Relaxed structures from a DFT study of a free-standing (001) film of 6 cation layers cut from anatase (I41/amd) TiO2; 2×2 cell, with 3 × (O replaced by NH) on each face per 57 Å² cell

They can include metastable forms, forms that only their symmetry keeps from distorting, and reference structures, such as a clean host or a free molecule. Many lattices were held, and may come from another functional. Learned potentials proposed many of the starting structures, and made any amorphous part.

A film (6 H, 6 N, 42 O and 24 Ti atoms), relaxed in r2SCAN+rVV10:
78
Lattice="7.5494 0 0 0 7.5494 0 0 0 28.7" pbc="T T F"
H 0.887 5.653 7.047
H 6.788 5.659 6.997
H 4.872 1.971 7.406
N 0.044 5.636 7.626
N 3.917 1.976 7.796
O 3.762 5.673 7.788
O 7.478 1.973 7.89
Ti 3.755 3.824 8.428
Ti 3.762 7.448 8.402
Ti 7.544 0.166 8.519
Ti 7.537 3.653 8.539
O 1.888 0.034 8.683
O 5.675 7.488 8.689
O 1.878 3.822 8.805
O 5.687 3.935 8.818
O 3.773 7.439 10.271
N 0.004 0.116 10.357
O 0.004 3.65 10.42
O 3.773 3.823 10.367
Ti 1.865 0.008 10.75
Ti 5.687 0 10.739
Ti 1.915 3.78 10.813
Ti 5.639 3.784 10.801
O 2.005 1.892 11.18
O 5.552 1.893 11.168
O 1.847 5.657 11.179
O 5.708 5.66 11.181
O 1.902 -0.001 12.746
O 5.646 0.002 12.74
O 1.881 3.777 12.763
O 5.667 3.778 12.761
Ti 5.655 1.877 13.144
Ti 1.893 1.875 13.152
Ti 1.882 5.676 13.165
Ti 5.668 5.679 13.155
O -0.001 1.884 13.539
O 3.776 1.9 13.569
O 0.002 5.671 13.568
O 3.774 5.652 13.556
O 1.887 1.893 15.131
O 5.663 1.877 15.137
O 5.662 5.675 15.13
O 1.888 5.658 15.153
Ti 0.001 1.902 15.531
Ti 3.774 1.901 15.541
Ti 3.782 5.649 15.54
Ti 7.542 5.652 15.555
O 0.006 0.003 15.936
O 3.768 0.001 15.935
O 3.788 3.774 15.954
O 7.535 3.776 15.951
O 0.042 1.884 17.506
O 3.737 1.881 17.526
O 3.89 5.665 17.515
O 7.442 5.667 17.529
Ti 3.802 0.002 17.886
Ti 7.526 0.011 17.895
Ti 3.753 3.784 17.949
Ti 0.025 3.772 17.954
O 5.661 0.044 18.331
N 1.89 3.886 18.339
O 1.891 7.426 18.278
O 5.662 3.663 18.425
O 3.766 0.042 19.894
O 0.025 0.164 19.879
O 0.013 3.71 20.007
O 3.777 3.813 20.014
Ti 1.881 3.939 20.176
Ti 1.874 7.428 20.159
Ti 5.643 0.047 20.27
Ti 5.65 3.672 20.295
O 1.812 5.747 20.806
O 5.648 1.898 20.909
N 5.807 5.75 20.901
N 1.934 1.861 21.073
H 6.763 5.744 21.289
H 2.778 1.878 21.65
H 1.129 1.885 21.703

A film (6 H, 6 N, 42 O and 24 Ti atoms), relaxed in r2SCAN+rVV10:
78
Lattice="7.5494 0 0 0 7.5494 0 0 0 28.8" pbc="T T F"
H 3.177 5.751 6.977
H 0.865 5.77 7.198
H 4.787 5.757 7.302
N 3.86 5.779 7.737
N 0.031 5.772 7.802
O 0.01 1.913 8.013
O 3.794 1.883 8.019
Ti 7.538 3.701 8.542
Ti 7.524 0.026 8.552
Ti 3.771 3.672 8.643
Ti 3.766 0.193 8.659
O 1.898 3.886 8.808
O 5.665 3.893 8.838
O 1.91 0.006 8.927
O 5.651 7.532 8.947
O 0.006 3.738 10.404
O 3.776 0.087 10.544
N 3.775 3.656 10.483
O 0.001 7.492 10.483
Ti 5.689 0 10.937
Ti 1.916 3.786 10.874
Ti 5.635 3.782 10.877
Ti 1.867 7.548 10.926
O 1.806 1.875 11.305
O 5.749 1.875 11.308
O 1.899 5.664 11.303
O 5.655 5.661 11.303
O 1.883 3.775 12.867
O 5.676 3.773 12.875
O 1.896 7.542 12.889
O 5.662 7.543 12.894
Ti 1.888 1.895 13.269
Ti 5.673 1.894 13.28
Ti 1.892 5.647 13.293
Ti 5.669 5.644 13.288
O 0.005 1.885 13.689
O 3.78 1.895 13.672
O 3.778 5.645 13.689
O 0.007 5.657 13.689
O 1.893 1.901 15.257
O 5.666 1.886 15.267
O 1.892 5.649 15.281
O 5.668 5.662 15.257
Ti 0.01 1.899 15.665
Ti 3.775 1.898 15.656
Ti 0 5.65 15.68
Ti 3.786 5.647 15.669
O 0.009 0 16.061
O 3.774 0 16.055
O 3.791 3.772 16.077
O 7.541 3.774 16.08
O 0.05 1.882 17.639
O 3.744 1.879 17.643
O 3.897 5.665 17.64
O 7.45 5.667 17.654
Ti 3.809 0.002 18.009
Ti 7.532 0.007 18.022
Ti 0.033 3.77 18.079
Ti 3.76 3.778 18.069
O 1.898 7.428 18.402
O 5.667 0.046 18.456
O 5.668 3.669 18.547
N 1.898 3.888 18.462
O 3.773 0.039 20.016
O 0.031 0.151 20.004
O 0.02 3.704 20.13
O 3.783 3.797 20.136
Ti 1.89 3.935 20.299
Ti 1.882 7.423 20.283
Ti 5.649 0.044 20.395
Ti 5.657 3.67 20.417
O 1.823 5.741 20.927
O 5.658 1.89 21.032
N 5.809 5.741 21.025
N 1.937 1.854 21.196
H 6.76 5.736 21.425
H 1.13 1.879 21.823
H 2.779 1.873 21.776

A film (6 H, 6 N, 42 O and 24 Ti atoms), relaxed in r2SCAN+rVV10:
78
Lattice="7.5494 0 0 0 7.5494 0 0 0 28.8" pbc="T T F"
H 2.889 5.679 7.028
H 4.538 5.673 6.977
H 6.453 1.815 7.391
N 3.733 5.698 7.606
N 7.409 1.81 7.778
O 0.014 5.661 7.768
O 3.849 1.81 7.872
Ti 0.015 3.878 8.383
Ti 0.022 7.504 8.406
Ti 3.79 0.129 8.518
Ti 3.783 3.616 8.501
O 1.889 3.753 8.663
O 5.651 3.849 8.67
O 5.64 7.399 8.796
O 1.898 7.513 8.784
N 3.774 3.659 10.338
O 0.004 3.88 10.252
O 0.004 7.5 10.345
O 3.773 0.123 10.399
Ti 1.912 3.771 10.731
Ti 5.639 3.779 10.72
Ti 1.862 7.548 10.792
Ti 5.688 7.542 10.779
O 5.773 1.882 11.145
O 1.774 1.884 11.16
O 1.929 5.669 11.156
O 5.621 5.667 11.161
O 1.899 -0.001 12.745
O 1.881 3.777 12.723
O 5.681 3.774 12.719
O 5.663 7.548 12.74
Ti 1.887 1.902 13.131
Ti 5.674 1.898 13.12
Ti 1.899 5.65 13.143
Ti 5.664 5.648 13.135
O 0.005 1.887 13.543
O 3.78 1.9 13.519
O 3.779 5.647 13.543
O 0.007 5.663 13.532
O 1.894 1.899 15.111
O 5.666 1.888 15.111
O 1.893 5.65 15.128
O 5.667 5.659 15.11
Ti 0.004 1.9 15.512
Ti 3.781 1.896 15.507
Ti 0 5.65 15.519
Ti 3.786 5.649 15.531
O 0.009 0.002 15.906
O 3.777 0.002 15.91
O 3.789 3.769 15.932
O 7.546 3.772 15.924
O 0.014 1.883 17.496
O 3.772 1.881 17.497
O 3.864 5.67 17.495
O 7.471 5.669 17.492
Ti 0.035 3.761 17.922
Ti 3.754 3.758 17.925
Ti 3.803 7.545 17.874
Ti 7.531 7.543 17.862
O 5.669 0.053 18.316
N 1.895 3.887 18.316
O 1.894 7.458 18.256
O 5.664 3.808 18.395
O 0.019 0.013 19.852
O 3.761 7.54 19.872
O 0.006 3.653 19.961
O 3.772 3.66 19.99
Ti 1.905 7.352 20.14
Ti 1.899 3.873 20.156
Ti 5.697 7.52 20.247
Ti 5.682 3.846 20.257
O 5.66 5.633 20.786
O 1.877 5.662 20.779
N 5.64 1.775 20.997
N 1.81 1.767 21.062
H 0.882 1.789 21.496
H 4.8 1.776 21.593
H 2.492 1.795 21.823
